Relaxed structures: amorphous Bi25Nb19Te56 oxide

A learned potential made each cell by melting and quenching, and DFT then relaxed it at 0 K.

A cell of the glass, with its volume free (Bi8Nb6O65Te19), relaxed in r2SCAN+rVV10:
98
Lattice="11.4447 0 0 0 11.4447 0 0 0 11.4447" pbc="T T T"
O 2.38 9.663 0.24
Te 0.132 2.688 0.259
O 0.932 7.204 0.267
Te 8.195 7.284 0.446
O 3.293 1.845 0.634
O 7.877 0.752 0.694
O 0.149 0.939 0.86
Te 5.066 1.394 0.998
O 9.052 5.566 1.011
O 9.565 8.405 1.032
O 3.608 6.455 1.113
O 6.94 9.868 1.26
Te 4.862 7.852 1.355
O 10.086 3.214 1.873
Bi 3.401 4.128 1.922
Te 1.484 7.038 2.104
O 0.253 9.701 2.106
O 5.426 2.75 2.247
O 1.432 5.156 2.17
Bi 1.752 11.336 2.267
O 6.002 6.995 2.544
O 3.835 8.788 2.564
Te 9.337 4.719 2.682
O 7.613 3.953 2.807
O 11.123 7.009 2.834
Nb 10.181 8.947 2.88
O 2.286 2.542 2.99
Bi 7.211 11.259 3.028
O 4.549 11.409 3.111
O 9.191 10.474 3.23
O 8.514 7.673 3.406
O 0.449 0.886 3.774
O 4.422 4.611 3.8
Te 0.61 2.774 3.904
O 6.317 9.513 3.976
Nb 6.083 3.817 4.089
Nb 4.101 9.976 4.18
O 2.298 10.186 4.171
Nb 6.922 7.698 4.361
O 10.884 8.857 4.721
O 5.589 2.157 4.831
O 6.655 5.737 4.761
O 1.724 6.967 4.849
O 4.557 7.947 4.996
O 8.238 0.595 5.275
O 10.443 2.255 5.323
Te 11.257 7.011 5.301
Te 10.094 0.414 5.536
O 1.61 2.98 5.564
O 7.426 3.555 5.645
O 11.177 4.846 5.826
Te 3.371 6.9 6.043
O 7.706 8.037 5.997
O 4.441 10.626 5.976
Te 4.072 2.095 6.216
Te 8.175 5.207 6.272
O 4.613 3.789 6.749
Te 0.51 3.658 7.038
O 0.227 7.537 7.074
O 2.846 8.323 7.106
Bi 7.601 1.657 7.309
O 9.785 0.858 7.421
O 5.243 1.213 7.477
O 1.774 4.986 7.537
O 6.837 5.647 7.522
Nb 5.326 10.491 7.646
O 9.078 4.017 7.653
Te 0.878 9.288 7.743
O 2.525 2.087 7.775
O 9.329 6.553 7.822
O 7.185 10.879 7.825
O 5.672 8.482 7.886
Bi 8.343 8.524 8.178
O 10.38 9.61 8.153
O 4.029 6.251 8.582
Bi 5.508 4.586 8.853
O 4.378 10.603 9.129
Nb 9.388 5.23 9.176
O 1.264 8.132 9.305
O 0.981 10.597 9.383
Bi 10.292 0.15 9.471
Bi 1.933 5.682 9.549
O 7.974 1.545 9.612
Te 2.889 1.914 9.623
O 11.157 4.91 9.573
Te 4.978 7.843 9.563
O 3.163 3.775 9.949
O 1.02 2.063 9.969
O 7.902 4.332 10.019
O 6.004 6.358 10.153
O 9.01 6.992 10.226
O 6.714 8.753 10.289
O 8.806 10.185 10.355
O 10.034 2.525 10.654
O 5.815 2.458 11.004
Te 0.776 9.16 10.972
Te 7.089 10.685 10.967
Te 7.935 2.603 11.189

A cell of the glass, with its volume free (Bi9Nb7O69Te19), relaxed in r2SCAN+rVV10:
104
Lattice="11.9105 0 0 0 11.9105 0 0 0 11.9105" pbc="T T T"
O 7.484 11.434 0.009
O 5.067 4.552 0.104
O 10.081 4.9 0.054
Te 11.258 6.38 0.128
O 6.265 8.534 0.353
O 9.148 1.882 0.495
O 3.015 6.281 0.726
O 0.946 8.329 0.651
Nb 2.735 8.214 0.796
Te 11.685 11.172 0.841
O 0.28 1.115 0.921
O 6.376 2.007 0.916
Te 10.876 2.596 1.01
Te 7.896 9.061 1.063
O 3.595 10.147 1.176
Te 7.788 0.756 1.354
O 3.323 1.241 1.486
O 8.65 7.365 1.502
O 9.983 11.202 1.641
O 0.171 5.619 1.665
Bi 4.756 5.643 2.191
O 5.557 11.796 2.448
O 3.795 8.044 2.54
O 4.14 3.566 2.622
Te 4.806 9.861 2.61
Nb 4.801 1.651 2.782
O 10.475 1.645 2.897
O 7.047 5.297 2.857
O 0.305 11.173 2.859
Te 11.143 8.796 2.95
Nb 8.238 6.583 3.351
O 0.967 8.337 3.437
O 10.284 4.604 3.557
Te 0.068 5.498 3.636
O 2.88 5.706 3.637
O 10.321 7.235 3.629
O 0.978 3.789 3.653
O 7.24 7.959 3.834
Nb 10.625 0.065 3.853
O 6.308 2.327 3.922
O 3.696 10.253 4.097
O 3.828 1.281 4.206
O 10.419 9.884 4.3
Te 2.893 3.961 4.364
O 8.778 0.029 4.569
Bi 2.023 11.73 4.692
Bi 2.584 8.082 4.848
O 4.832 4.729 5.022
O 8.632 5.845 5.185
O 11.641 0.4 5.319
Te 7.652 10.559 5.257
Te 6.363 3.512 5.401
Te 9.693 4.34 5.588
O 11.381 5.177 5.828
O 1.605 9.909 5.778
O 2.278 4.728 6.206
O 1.069 7.277 6.237
O 6.695 11.745 6.407
O 4.44 7.225 6.512
O 7.817 2.422 6.621
O 5.092 2.779 6.58
O 8.743 9.877 6.573
O 2.702 0.161 6.868
Bi 11.235 9.855 7.183
Bi 4.088 5.133 7.402
Nb 0.72 5.922 7.428
Te 5.859 8.154 7.381
Te 1.372 2.577 7.477
O 9.186 4.908 7.471
Te 8.111 0.87 7.599
O 6.886 6.616 7.684
Te 2.784 10.334 7.708
Te 9.079 6.808 7.95
O 0.268 3.962 8.073
O 10.724 11.67 8.162
O 11.148 6.632 8.273
Bi 4.715 1.55 8.432
O 2.905 3.089 8.414
O 2.274 5.995 8.506
O 1.097 10.173 8.498
O 0.86 1.459 8.943
O 9.484 1.913 8.932
O 10.023 9.03 8.933
O 6.831 1.027 8.951
O 4.861 8.184 8.965
O 3.689 11.103 9.235
O 7.191 9.33 9.258
O 5.339 3.475 9.385
Nb 11.006 0.996 9.562
O 8.84 6.331 9.712
Te 8.779 10.14 9.81
Bi 9.541 4.173 9.943
Bi 5.081 9.723 10.487
Bi 2.711 5.103 10.828
O 4.494 1.618 10.892
O 7.681 3.723 10.878
O 0.622 5.648 10.879
O 10.836 11.623 10.938
O 11.107 2.503 10.952
O 3.365 8.51 11.01
Nb 5.953 3.225 11.145
O 9.021 9.056 11.404
Te 2.761 1.4 11.636
O 2.21 3.181 11.736

A cell of the glass, with its volume free (Bi8Nb6O65Te19), relaxed in r2SCAN+rVV10:
98
Lattice="11.6121 0 0 0 11.6121 0 0 0 11.6121" pbc="T T T"
O 6.003 4.786 0.136
Te 11.579 7.343 0.158
O 11.025 4.145 0.388
O 10.354 8.747 0.43
O 2.077 1.004 0.469
O 3.655 7.118 0.569
O 3.215 10.06 0.595
Te 1.014 2.608 0.747
O 1.328 8.492 0.746
Te 9.377 4.058 1.233
O 8.911 5.871 1.182
Bi 0.036 10.718 1.219
O 11.16 1.479 1.254
Bi 3.901 0.346 1.377
O 7.769 1.448 1.428
O 9.396 11.174 1.352
Bi 4.294 5.157 1.507
Nb 3.187 8.532 1.651
O 4.702 2.851 2.184
O 11.305 6.899 2.296
Bi 8.917 7.698 2.424
O 4.854 9.519 2.414
O 6.738 7.367 2.495
O 2.118 5.256 2.629
Te 7.624 11.554 2.56
O 10.951 4.068 3.032
O 1.988 11.458 3.028
O 4.156 7.178 3.226
Nb 0.471 5.539 3.3
O 2.043 8.747 3.292
O 10.947 10.223 3.382
O 6.101 0.824 3.545
Te 5.601 8.282 3.664
Te 5.534 2.62 3.837
O 8.788 0.345 3.992
O 8.279 9.292 4.048
O 9.095 6.337 4.104
Bi 10.825 2.202 4.378
Te 1.712 10.246 4.409
O 3.991 2.039 4.682
O 1.252 2.922 4.697
Te 9.769 10.102 4.85
O 0.268 6.022 5.123
O 10.717 8.338 5.176
O 3.417 10.091 5.286
O 9.787 3.648 5.57
Te 9.981 6.659 5.707
O 6.06 6.738 6.021
O 2.308 0.697 6.095
O 7.57 2.092 6.074
Te 2.507 2.599 6.071
O 10.742 0.801 6.157
Te 3.08 7.069 6.309
O 5.425 11.241 6.405
O 7.545 4.828 6.52
O 3.958 5.425 6.572
O 8.626 8.049 6.784
Bi 7.429 0.093 6.913
Te 8.62 3.361 7.041
Nb 3.669 11.131 7.022
Te 6.77 8.303 7.082
O 5.372 3.368 7.333
O 0.914 2.515 7.363
O 4.168 8.179 7.405
Nb 5.836 5.36 7.46
O 1.935 7.006 7.806
O 2.143 10.14 7.781
Te 11.311 0.488 7.919
O 3.803 1.301 8.015
O 10.611 4.633 8.099
O 9.752 10.985 8.104
O 6.606 6.988 8.441
O 7.261 9.805 8.628
O 6.549 1.058 8.69
O 10.498 1.991 8.748
Te 11.13 6.609 8.721
O 2.35 3.983 8.791
O 4.487 10.408 8.808
Te 5.127 2.341 8.898
Nb 0.342 3.506 8.888
O 6.98 4.409 9.035
O 4.674 5.374 9.139
Bi 2.876 8.778 9.182
Bi 9.294 9.605 9.738
O 0.56 5.371 9.789
Te 2.935 5.428 9.877
O 9.706 6.772 9.892
O 0.409 8.073 9.851
Nb 5.943 10.665 10.11
O 0.737 2.542 10.497
Te 7.343 5.409 10.618
O 7.961 11.152 10.709
O 10.619 11.246 10.738
O 5.123 0.432 11.114
O 8.5 3.925 11.082
O 5.798 9.227 11.059
O 3.147 4.324 11.416
Te 9.213 0.822 11.5

A cell of the glass, with its volume free (Bi9Nb7O69Te19), relaxed in r2SCAN+rVV10:
104
Lattice="11.9079 0 0 0 11.9079 0 0 0 11.9079" pbc="T T T"
O 5.173 5.127 0.036
Bi 5.576 11.464 0.116
O 3.715 7.402 0.165
O 6.808 2.768 0.341
Te 3.406 5.576 0.454
Bi 9.464 5.727 0.465
O 9.495 9.997 0.57
O 10.031 3.537 0.68
O 8.108 7.55 0.658
O 6.674 9.55 0.738
O 1.948 3.007 1.024
O 0.762 8.476 1.133
Nb 11.884 3.44 1.248
O 3.875 10.428 1.466
Bi 9.954 0.197 1.737
O 4.564 2.384 1.934
Nb 8.327 8.9 1.933
O 11.573 1.829 2.287
O 8.455 5.237 2.415
O 11.589 10.823 2.481
O 7.852 1.424 2.589
Bi 6.522 3.306 2.62
O 0.175 4.649 2.598
O 10.022 8.362 2.613
Nb 0.022 8.932 2.643
Te 2.934 2.815 2.701
O 8.163 10.723 2.693
O 5.673 11.701 2.782
O 2.409 0.973 2.856
O 7.146 8.12 3.234
Te 3.967 10.912 3.263
Te 5.283 7.629 3.399
O 4.55 4.864 3.678
O 1.687 9.527 3.811
Te 7.281 0.163 3.864
O 0.326 7.432 3.979
O 4.916 9.377 4.036
Bi 0.558 0.664 4.062
Te 8.66 5.653 4.267
O 9.636 0.201 4.407
O 6.166 1.949 4.401
O 3.149 7.194 4.507
O 10.097 4.493 4.653
O 0.944 2.774 4.794
O 7.425 4.397 4.777
Bi 0.185 5.195 4.821
O 5.717 6.862 5.024
O 3.516 2.312 5.136
Te 1.766 8.248 5.242
Nb 4.312 5.361 5.433
O 11.534 10.464 5.721
O 5.025 11.78 5.803
O 2.495 4.679 5.874
Nb 5.15 1.62 6.004
Te 10.07 11.508 6.135
O 1.908 0.496 6.153
O 5.261 4.067 6.322
O 2.841 9.806 6.272
O 11.063 1.204 6.402
Te 2.056 2.799 6.356
O 11.462 6.595 6.797
O 6.799 1.698 7.133
O 4.206 6.598 7.104
O 0.102 3.673 7.183
O 8.849 5.792 7.377
Te 1.872 10.995 7.404
Bi 7.179 4.189 7.524
Te 10.432 2.811 7.635
O 4.156 2.068 7.709
Te 10.072 7.088 7.922
O 7.13 10.886 7.952
Bi 5.077 9.824 8.135
O 3.423 11.453 8.381
Te 7.407 0.659 8.722
O 10.643 1.317 8.915
Te 4.52 6.592 8.934
O 6.001 7.815 8.861
O 5.908 5.139 8.993
O 3.404 8.492 9.058
O 7.309 2.944 9.442
O 10.413 3.734 9.411
Nb 3.956 1.552 9.491
O 5.699 0.553 9.574
O 10.618 6.414 9.632
O 2.008 1.634 9.713
Te 0.625 5.636 10.047
O 8.14 8.934 10.237
O 0.999 7.458 10.304
O 1.125 10.93 10.31
O 4.621 2.972 10.368
O 5.394 9.863 10.479
Te 10.109 2.205 10.646
O 2.594 5.176 10.721
Te 9.426 10.504 10.659
O 7.918 11.627 10.797
Nb 6.46 3.899 10.889
Bi 2.427 8.886 10.974
O 3.58 0.254 11.114
Te 6.567 8.333 11.082
O 7.856 5.137 11.161
Te 1.59 0.542 11.253
O 11.887 2.332 11.282
O 10.495 0.167 11.416
O 0.091 5.173 11.785

A cell of the glass, with its volume free (Bi8Nb6O65Te19), relaxed in r2SCAN+rVV10:
98
Lattice="11.693 0 0 0 11.693 0 0 0 11.693" pbc="T T T"
Te 8.427 0.954 0.072
O 2.287 4.291 0.065
O 1.728 8.842 0.171
O 6.723 0.385 0.539
O 11.616 4.891 0.533
Nb 0.951 2.961 0.635
O 6.451 6.598 0.662
O 4.314 8.354 0.767
Bi 4.984 4.984 0.905
O 0.617 11.349 0.925
O 7.549 8.851 0.958
O 2.189 1.649 1.183
Te 9.902 4.389 1.15
O 9.17 6.462 1.212
O 10.861 2.615 1.282
O 10.855 8.826 1.412
O 9.434 11.643 1.35
O 2.385 6.432 1.501
O 6.512 3.528 1.657
Te 2.802 8.2 1.909
Nb 5.896 8.459 2.008
Te 2.283 0.025 2.208
O 5.365 10.092 2.516
Bi 5.881 0.539 2.63
O 1.225 3.617 2.744
O 8.278 1.964 2.786
O 10.262 4.734 2.958
O 4.356 7.425 3.013
Te 10.627 8.089 3.107
Te 9.253 0.415 3.272
O 3.516 1.092 3.303
O 7.656 11.116 3.305
O 0.912 0.192 3.487
Te 7.058 3.785 3.462
O 5.572 5.008 3.52
O 6.731 7.812 3.596
O 9.325 9.19 3.835
O 0.372 9.075 3.883
Bi 3.354 3.082 4.138
Te 11.634 3.553 4.123
O 5.938 2.45 4.214
O 2.808 10.234 4.423
Bi 5.149 6.67 4.926
O 3.097 5.69 5.011
O 1.441 2.678 5.119
O 0.357 5.136 5.057
Bi 7.433 9.436 5.088
Nb 0.814 10.568 5.076
O 5.43 11.403 5.067
O 8.444 0.693 5.495
O 10.863 11.263 5.562
O 4.922 8.822 5.749
Te 4.01 10.442 5.876
O 3.797 2.243 6.161
O 1.656 0.329 6.253
O 7.115 3.711 6.429
Nb 1.839 5.642 6.364
O 7.253 7.556 6.442
Bi 6.036 1.658 6.463
O 1.174 9.435 6.545
O 8.975 9.824 6.745
Te 9.387 11.629 6.94
Nb 1.994 1.941 7.044
O 2.125 4.081 7.21
O 0.272 6.674 7.192
O 8.879 5.61 7.496
O 2.788 7.012 7.482
O 7.441 0.113 7.827
O 0.214 2.32 7.873
O 9.219 2.706 7.863
Te 7.868 4.063 8.108
Te 8.187 7.545 8.07
O 4.871 5.089 8.189
Bi 1.26 8.407 8.351
O 4.903 11.239 8.377
O 2.749 1.206 8.603
O 5.698 2.466 8.619
Te 11.117 5.386 8.561
Bi 4.584 7.192 8.865
O 6.867 9.189 8.903
O 3.223 9.254 8.915
O 6.998 6.589 9.167
Te 10.704 2.17 9.339
Te 4.423 3.646 9.312
Te 6.565 10.995 9.329
O 1.162 5.227 9.452
Nb 3.103 11.126 9.499
O 10.498 6.763 9.608
O 1.2 10.727 9.905
O 10.206 3.874 9.994
O 8.734 11.475 10.353
O 3.53 6.216 10.541
O 0.578 2.328 10.611
O 5.567 4.053 10.776
O 3.815 11.34 11.063
Te 1.685 6.039 11.185
Te 0.21 9.927 11.518
Te 8.099 7.34 11.651

A cell of the glass, with its volume free (Bi9Nb7O69Te19), relaxed in r2SCAN+rVV10:
104
Lattice="11.6715 0 0 0 11.6715 0 0 0 11.6715" pbc="T T T"
Te 9.206 8.812 0.451
O 10.127 2.631 0.614
O 3.877 2.808 0.715
Bi 6.984 5.068 0.683
Bi 0.93 9.862 0.675
O 5.412 9.94 0.812
O 0.589 0.491 1.077
Nb 2.126 1.422 1.116
O 7.447 2.962 1.233
O 1.083 3.082 1.172
O 10.453 10.07 1.375
O 3.338 11.511 1.545
O 8.731 6.137 1.603
O 11.589 5.853 1.676
O 8.14 9.351 1.961
Te 8.961 2.283 2.147
Te 2.152 6.877 2.065
O 4.009 7.304 2.297
O 1.561 8.635 2.399
Te 4.622 10.41 2.404
O 5.904 4.918 2.632
Bi 5.117 2.86 2.74
Te 10.143 6.029 2.837
O 5.845 0.173 2.868
O 2.568 1.908 2.992
O 10.275 7.989 3.016
O 9.434 3.753 3.185
Nb 9.574 9.823 3.359
O 3.588 4.107 3.719
O 8.29 11.29 3.659
O 7.252 2.224 3.841
Te 1.632 3.297 3.926
O 2.091 6.334 3.873
O 0.126 1.973 4.094
Bi 4.469 5.995 4.122
O 10.87 10.91 4.063
Te 6.872 0.444 4.582
Te 7.374 7.622 4.622
O 4.811 1.519 4.898
O 8.354 6.069 4.947
O 8.728 8.923 4.975
O 6.049 10.116 4.995
O 2.204 0.065 5.426
Nb 11.105 0.961 5.511
O 9.356 1.42 5.542
Bi 8.187 3.757 5.491
O 3.601 9.259 5.544
O 2.252 2.678 5.6
O 5.982 4.455 5.583
Te 0.172 6.454 5.635
Te 1.706 9.925 5.675
O 0.717 4.709 6.042
Nb 3.581 1.343 6.228
O 6.397 7.728 6.218
O 1.459 7.492 6.478
O 11.515 10.852 6.51
O 3.789 5.717 6.634
Te 5.17 9.685 6.607
O 11.614 2.011 6.945
O 10.446 6.447 6.942
O 4.539 11.475 6.968
O 4.192 2.889 7.274
Te 5.435 4.305 7.394
Te 8.851 10.817 7.398
O 6.906 2.97 7.503
O 9.256 3.875 7.611
O 1.841 9.929 7.586
Te 3.373 7.165 7.777
Bi 1.207 3.444 7.875
O 9.769 9.258 7.929
O 2.504 1.198 8.117
O 7.524 5.652 8.261
Nb 11.639 9.996 8.379
O 7.267 10.749 8.373
Nb 9.829 5.446 8.491
O 10.15 11.635 8.56
O 2.255 6.204 8.911
O 0.281 8.169 8.859
O 11.521 4.901 8.967
O 4.89 6.904 9.002
Te 7.4 7.396 8.987
Nb 7.893 3.236 9.287
Te 3.172 0.098 9.488
O 9.247 7.063 9.466
O 4.871 0.832 9.727
O 5.263 9.552 9.797
O 8.407 1.562 9.883
O 0.432 10.815 9.941
O 11.626 2.396 10.129
O 9.11 4.394 10.143
O 6.416 3.667 10.265
Te 0.9 7.122 10.317
Bi 6.48 11.12 10.484
Bi 10.299 0.719 10.713
O 1.928 4.217 10.695
Te 3.825 3.829 10.774
O 6.912 7.186 10.818
O 2.344 8.241 10.829
O 2.446 1.19 10.865
O 8.694 10.152 10.915
Bi 4.729 7.87 11.048
Te 0.016 3.814 11.426
O 11.435 8.301 11.44
O 4.437 5.364 11.616
